Relaxed crystal structures

Cr7C3 (Pnma), relaxed in PBEsol:
{"group": "Pnma", "cell": {"a": 4.445, "b": 6.852, "c": 11.934}, "sites": [["Cr", "4c", 0.0563, 0.25, 0.1265], ["Cr", "4c", 0.2357, 0.25, 0.7053], ["Cr", "4c", 0.2533, 0.25, 0.9172], ["Cr", "8d", 0.0603, 0.0654, 0.3122], ["Cr", "8d", 0.2493, 0.0666, 0.5228], ["C", "4c", 0.466, 0.25, 0.0621], ["C", "8d", 0.0285, 0.0343, 0.8427]]}
